Relaxed structures: Pm-3m Fe4N(110) on C2/c Cu6Sn5(001)

2 cells of Fe4N(110) on 1 of Cu6Sn5(001), with [1-1-1] along [1-10]; the film is strained by +2.1% and −4.5% in the plane and +1.3% along its normal. The learned potential PET-MAD placed the film on the substrate, for up to three pairs of terminations. DFT then relaxed up to 6 Å on each side of the interface, with the rest of the substrate held and the rest of the film rigid, and the same atoms of each slab alone.

The interface (18 Cu, 40 Fe, 10 N and 15 Sn atoms), relaxed in r2SCAN+rVV10:
83
Lattice="6.56 0 0 2.5684 6.0363 0 0 0 40.32" pbc="T T F"
Sn 4.397 1.266 6.763
Cu 6.888 4.803 7.389
Sn 7.318 2.23 7.608
Cu 2.195 0.068 7.714
Cu 4.937 3.542 8.074
Sn 2.634 4.811 8.493
Cu 3.103 2.123 9.038
Sn 6.126 5.542 9.846
Cu 1.204 0.843 10.066
Sn 5.445 2.159 10.279
Cu 8.467 5.558 11.065
Sn 2.377 2.969 11.415
Cu 6.565 4.127 12.005
Cu 6.83 1.588 12.46
Sn 4.279 5.446 12.46
Cu 4.597 2.826 12.915
Sn 4.776 0.167 13.505
Cu 2.527 1.638 13.832
Sn 6.843 3.122 14.601
Cu 0.612 0.405 14.888
Sn 3.474 3.744 15.161
Cu 7.806 5.252 15.982
Sn 2.986 0.669 16.289
Cu 5.665 4.01 16.785
Cu 3.514 5.26 17.299
Sn 6.106 1.448 17.367
Cu 3.693 2.776 17.812
Sn 7.748 4.033 18.379
Cu 1.967 1.213 18.722
Sn 4.662 4.777 19.678
Sn 4.544 0.826 19.874
Cu 6.849 2.072 20.271
Cu 2.588 3.219 20.272
Fe 7.019 4.464 21.27
Fe 2.462 1.087 21.44
Fe 2.598 5.632 21.45
Fe 4.653 2.848 21.613
N 1.241 0.509 22.802
Fe 4.562 0.579 22.772
Fe 6.918 2.094 22.774
Fe 2.579 3.533 22.824
N 5.949 3.627 22.794
Fe 4.865 5.075 22.899
Fe 7.064 4.372 24.136
Fe 2.445 1.325 24.158
Fe 4.823 2.817 24.206
Fe 2.691 5.923 24.189
N 3.595 2.096 25.524
Fe 6.896 2.105 25.547
Fe 2.619 3.616 25.536
Fe 4.886 5.116 25.539
N 8.159 5.115 25.544
Fe 4.579 0.583 25.557
Fe 2.453 1.345 26.907
Fe 4.735 2.854 26.907
Fe 7.017 4.363 26.907
Fe 2.739 5.872 26.907
N 1.312 0.591 28.265
Fe 4.592 0.591 28.265
Fe 6.874 2.1 28.265
Fe 2.596 3.609 28.265
N 5.876 3.609 28.265
Fe 4.878 5.118 28.265
Fe 2.453 1.345 29.622
Fe 4.735 2.854 29.622
Fe 7.017 4.363 29.622
Fe 2.739 5.872 29.622
Fe 4.592 0.591 30.98
N 3.594 2.1 30.98
Fe 6.874 2.1 30.98
Fe 2.596 3.609 30.98
Fe 4.878 5.118 30.98
N 8.158 5.118 30.98
Fe 2.453 1.345 32.337
Fe 4.735 2.854 32.337
Fe 7.017 4.363 32.337
Fe 2.739 5.872 32.337
N 1.312 0.591 33.695
Fe 4.592 0.591 33.695
Fe 6.874 2.1 33.695
Fe 2.596 3.609 33.695
N 5.876 3.609 33.695
Fe 4.878 5.118 33.695

The slab of C2/c Cu6Sn5(001) alone (18 Cu and 15 Sn atoms), relaxed in r2SCAN+rVV10:
33
Lattice="6.56 0 0 2.5684 6.0363 0 0 0 26.88" pbc="T T F"
Sn 4.397 1.266 6.68
Cu 6.888 4.803 7.305
Sn 7.318 2.23 7.525
Cu 2.195 0.068 7.63
Cu 4.937 3.542 7.99
Sn 2.634 4.811 8.409
Cu 3.103 2.123 8.954
Sn 6.126 5.542 9.762
Cu 1.204 0.843 9.983
Sn 5.445 2.159 10.196
Cu 8.467 5.558 10.981
Sn 2.377 2.969 11.331
Cu 6.565 4.127 11.921
Cu 6.83 1.588 12.376
Sn 4.279 5.446 12.376
Cu 4.597 2.826 12.832
Sn 4.776 0.167 13.421
Cu 2.527 1.638 13.748
Sn 6.843 3.122 14.517
Cu 0.612 0.405 14.805
Sn 3.488 3.729 15.063
Cu 7.838 5.193 15.874
Sn 3.025 0.601 16.16
Cu 5.728 4.043 16.774
Sn 6.054 1.438 17.246
Cu 3.516 5.253 17.177
Cu 3.751 2.724 17.577
Sn 7.961 3.802 18.305
Cu 1.948 1.209 18.551
Cu 6.447 0.051 19.4
Sn 4.595 4.623 19.563
Sn 4.266 1.607 19.938
Cu 6.969 5.132 20.205

The strained slab of Pm-3m Fe4N(110) alone (40 Fe and 10 N atoms), relaxed in r2SCAN+rVV10:
50
Lattice="6.56 0 0 2.5684 6.0363 0 0 0 25.6" pbc="T T F"
Fe 2.573 1.361 6.773
Fe 4.539 2.639 6.78
Fe 7.129 4.343 6.78
Fe 2.512 5.651 6.797
N 1.272 0.486 7.891
N 5.83 3.498 7.927
Fe 4.539 0.488 8.061
Fe 6.818 1.981 8.077
Fe 2.554 3.489 8.057
Fe 4.847 5.019 8.052
Fe 2.393 1.23 9.397
Fe 4.693 2.782 9.406
Fe 6.968 4.243 9.401
Fe 2.738 5.752 9.397
Fe 6.832 1.992 10.749
Fe 4.562 0.487 10.751
N 3.554 1.99 10.757
Fe 2.555 3.498 10.768
Fe 4.851 5.013 10.755
N 8.123 5.011 10.754
Fe 2.417 1.236 12.121
Fe 4.699 2.745 12.121
Fe 6.981 4.254 12.121
Fe 2.703 5.764 12.121
N 1.276 0.482 13.479
Fe 4.556 0.482 13.479
Fe 6.838 1.991 13.479
Fe 2.56 3.5 13.479
N 5.84 3.5 13.479
Fe 4.842 5.009 13.479
Fe 2.417 1.236 14.836
Fe 4.699 2.745 14.836
Fe 6.981 4.254 14.836
Fe 2.703 5.764 14.836
Fe 4.556 0.482 16.194
N 3.558 1.991 16.194
Fe 6.838 1.991 16.194
Fe 2.56 3.5 16.194
Fe 4.842 5.009 16.194
N 8.122 5.009 16.194
Fe 2.417 1.236 17.551
Fe 4.699 2.745 17.551
Fe 6.981 4.254 17.551
Fe 2.703 5.764 17.551
N 1.276 0.482 18.909
Fe 4.556 0.482 18.909
Fe 6.838 1.991 18.909
Fe 2.56 3.5 18.909
N 5.84 3.5 18.909
Fe 4.842 5.009 18.909

The interface (18 Cu, 40 Fe, 10 N and 15 Sn atoms), relaxed in r2SCAN+rVV10:
83
Lattice="6.56 0 0 2.5684 6.0363 0 0 0 40.32" pbc="T T F"
Sn 8.148 3.799 6.793
Sn 4.803 4.57 7.162
Cu 1.847 1.244 7.251
Cu 9.024 5.966 8.051
Sn 4.262 1.528 8.172
Cu 6.957 4.874 8.983
Cu 2.182 0.039 9.438
Sn 7.232 2.216 9.395
Cu 4.99 3.558 9.838
Sn 2.64 4.69 10.409
Cu 3.126 2.066 10.717
Sn 6.175 5.513 11.53
Cu 1.225 0.81 11.781
Sn 5.414 2.176 12.068
Cu 8.469 5.568 12.837
Sn 2.382 2.922 13.164
Cu 6.565 4.127 13.754
Cu 6.83 1.588 14.209
Sn 4.279 5.446 14.209
Cu 4.597 2.826 14.664
Sn 4.775 0.194 15.27
Cu 2.525 1.679 15.568
Sn 6.824 3.106 16.332
Cu 0.598 0.39 16.596
Sn 3.567 3.778 17.003
Cu 7.862 5.165 17.671
Sn 2.848 0.409 17.906
Cu 6.036 3.86 18.746
Sn 6.439 1.183 19.166
Cu 4.071 2.428 19.168
Sn 1.915 3.616 19.909
Cu 4.069 0.105 20.099
Cu 4.322 4.821 20.185
Fe 1.928 1.158 21.194
Fe 8.725 5.784 21.435
Fe 6.441 4.147 21.502
Fe 4.008 2.374 21.622
N 0.871 0.378 22.737
Fe 1.998 3.416 22.746
Fe 4.103 0.21 22.775
Fe 6.377 1.837 22.828
N 5.301 3.295 22.758
Fe 4.345 4.855 22.761
Fe 2.01 1.096 24.072
Fe 8.853 5.596 24.117
Fe 4.225 2.591 24.158
Fe 6.492 4.064 24.155
Fe 4.133 0.303 25.491
N 3.114 1.804 25.495
Fe 6.419 1.791 25.485
Fe 2.118 3.32 25.504
N 7.69 4.829 25.478
Fe 4.403 4.859 25.484
Fe 1.992 1.043 26.855
Fe 4.274 2.553 26.855
Fe 6.556 4.062 26.855
Fe 8.838 5.571 26.855
N 0.851 0.289 28.212
Fe 4.131 0.289 28.212
Fe 6.413 1.798 28.212
Fe 2.135 3.307 28.212
N 5.415 3.307 28.212
Fe 4.417 4.816 28.212
Fe 1.992 1.043 29.57
Fe 4.274 2.553 29.57
Fe 6.556 4.062 29.57
Fe 8.838 5.571 29.57
Fe 4.131 0.289 30.927
N 3.133 1.798 30.927
Fe 6.413 1.798 30.927
Fe 2.135 3.307 30.927
Fe 4.417 4.816 30.927
N 7.697 4.816 30.927
Fe 1.992 1.043 32.285
Fe 4.274 2.553 32.285
Fe 6.556 4.062 32.285
Fe 8.838 5.571 32.285
N 0.851 0.289 33.642
Fe 4.131 0.289 33.642
Fe 6.413 1.798 33.642
Fe 2.135 3.307 33.642
N 5.415 3.307 33.642
Fe 4.417 4.816 33.642

The slab of C2/c Cu6Sn5(001) alone (18 Cu and 15 Sn atoms), relaxed in r2SCAN+rVV10:
33
Lattice="6.56 0 0 2.5684 6.0363 0 0 0 26.88" pbc="T T F"
Sn 8.148 3.799 6.797
Sn 4.803 4.57 7.166
Cu 1.847 1.244 7.255
Cu 9.024 5.966 8.055
Sn 4.262 1.528 8.176
Cu 6.957 4.874 8.987
Cu 2.182 0.039 9.442
Sn 7.232 2.216 9.399
Cu 4.99 3.558 9.842
Sn 2.64 4.69 10.414
Cu 3.126 2.066 10.721
Sn 6.175 5.513 11.534
Cu 1.225 0.81 11.785
Sn 5.414 2.176 12.072
Cu 8.469 5.568 12.841
Sn 2.382 2.922 13.168
Cu 6.565 4.127 13.758
Cu 6.83 1.588 14.213
Sn 4.279 5.446 14.213
Cu 4.597 2.826 14.668
Sn 4.746 0.18 15.242
Cu 2.52 1.65 15.589
Sn 6.816 3.071 16.392
Cu 0.57 0.422 16.61
Sn 3.453 3.766 16.894
Cu 7.802 5.181 17.636
Sn 3.006 0.567 18.003
Cu 5.725 4.021 18.634
Cu 3.49 5.284 19.034
Sn 5.909 1.38 19.113
Cu 3.69 2.778 19.35
Cu 1.743 1.416 20.048
Sn 7.997 3.995 20.11

The interface (18 Cu, 40 Fe, 10 N and 15 Sn atoms), relaxed in r2SCAN+rVV10:
83
Lattice="6.56 0 0 2.5684 6.0363 0 0 0 40.32" pbc="T T F"
Sn 4.169 1.441 6.811
Cu 6.415 0.147 6.87
Cu 6.963 4.924 7.576
Sn 7.366 2.334 7.835
Cu 2.165 0.054 7.898
Cu 5.015 3.541 8.285
Sn 2.697 4.676 8.915
Cu 3.143 2.069 9.271
Sn 6.123 5.519 10.042
Cu 1.203 0.836 10.291
Sn 5.463 2.166 10.523
Cu 8.457 5.558 11.331
Sn 2.382 2.922 11.659
Cu 6.565 4.127 12.249
Cu 6.83 1.588 12.704
Sn 4.279 5.446 12.704
Cu 4.597 2.826 13.16
Sn 4.776 0.167 13.75
Cu 2.527 1.638 14.077
Sn 6.843 3.122 14.846
Cu 0.579 0.375 15.08
Sn 3.467 3.727 15.386
Cu 7.78 5.211 16.273
Sn 2.971 0.649 16.508
Cu 5.684 4.041 17.049
Sn 6.061 1.462 17.417
Cu 3.486 5.248 17.493
Cu 3.721 2.775 18.027
Cu 1.777 1.321 18.823
Sn 7.927 4.054 18.783
Sn 4.138 0.915 19.95
Sn 4.348 4.922 19.926
Cu 6.39 2.29 20.032
Fe 6.694 4.431 21.261
Fe 6.357 0.088 21.359
Fe 1.845 1.534 21.429
Fe 4.613 3.058 21.739
Fe 4.076 0.683 22.709
N 3.143 2.254 22.729
N 7.703 5.252 22.733
Fe 6.539 2.195 22.837
Fe 4.36 5.321 22.769
Fe 2.166 3.778 22.86
Fe 6.197 0.008 24.129
Fe 2.037 1.412 24.126
Fe 6.484 4.511 24.06
Fe 4.284 2.89 24.175
N 0.844 0.697 25.481
Fe 4.124 0.661 25.493
Fe 6.427 2.219 25.501
Fe 2.093 3.732 25.467
N 5.415 3.723 25.477
Fe 4.373 5.202 25.496
Fe 1.987 1.447 26.849
Fe 4.269 2.956 26.849
Fe 6.551 4.465 26.849
Fe 8.833 5.974 26.849
Fe 4.126 0.692 28.207
N 3.128 2.201 28.207
Fe 6.408 2.201 28.207
Fe 2.13 3.71 28.207
Fe 4.412 5.219 28.207
N 7.692 5.219 28.207
Fe 1.987 1.447 29.564
Fe 4.269 2.956 29.564
Fe 6.551 4.465 29.564
Fe 8.833 5.974 29.564
N 0.846 0.692 30.921
Fe 4.126 0.692 30.921
Fe 6.408 2.201 30.921
Fe 2.13 3.71 30.921
N 5.41 3.71 30.921
Fe 4.412 5.219 30.921
Fe 1.987 1.447 32.279
Fe 4.269 2.956 32.279
Fe 6.551 4.465 32.279
Fe 8.833 5.974 32.279
Fe 4.126 0.692 33.636
N 3.128 2.201 33.636
Fe 6.408 2.201 33.636
Fe 2.13 3.71 33.636
Fe 4.412 5.219 33.636
N 7.692 5.219 33.636

The slab of C2/c Cu6Sn5(001) alone (18 Cu and 15 Sn atoms), relaxed in r2SCAN+rVV10:
33
Lattice="6.56 0 0 2.5684 6.0363 0 0 0 26.88" pbc="T T F"
Cu 6.415 0.147 6.842
Sn 4.169 1.441 6.783
Cu 6.963 4.924 7.547
Sn 7.366 2.334 7.807
Cu 2.165 0.054 7.87
Cu 5.015 3.541 8.257
Sn 2.697 4.676 8.887
Cu 3.143 2.069 9.243
Sn 6.123 5.519 10.014
Cu 1.203 0.836 10.262
Sn 5.463 2.166 10.495
Cu 8.457 5.558 11.303
Sn 2.382 2.922 11.631
Cu 6.565 4.127 12.221
Cu 6.83 1.588 12.676
Sn 4.279 5.446 12.676
Cu 4.597 2.826 13.132
Sn 4.776 0.167 13.722
Cu 2.527 1.638 14.049
Sn 6.843 3.122 14.817
Cu 0.62 0.4 15.086
Sn 3.488 3.72 15.368
Cu 7.839 5.184 16.17
Sn 3.023 0.616 16.484
Cu 5.73 4.041 17.061
Cu 3.505 5.248 17.448
Sn 6.095 1.446 17.499
Cu 3.751 2.746 17.915
Sn 7.879 3.929 18.747
Cu 1.938 1.275 18.845
Cu 6.523 0.003 19.639
Sn 4.875 4.646 19.708
Sn 4.279 1.25 20.112
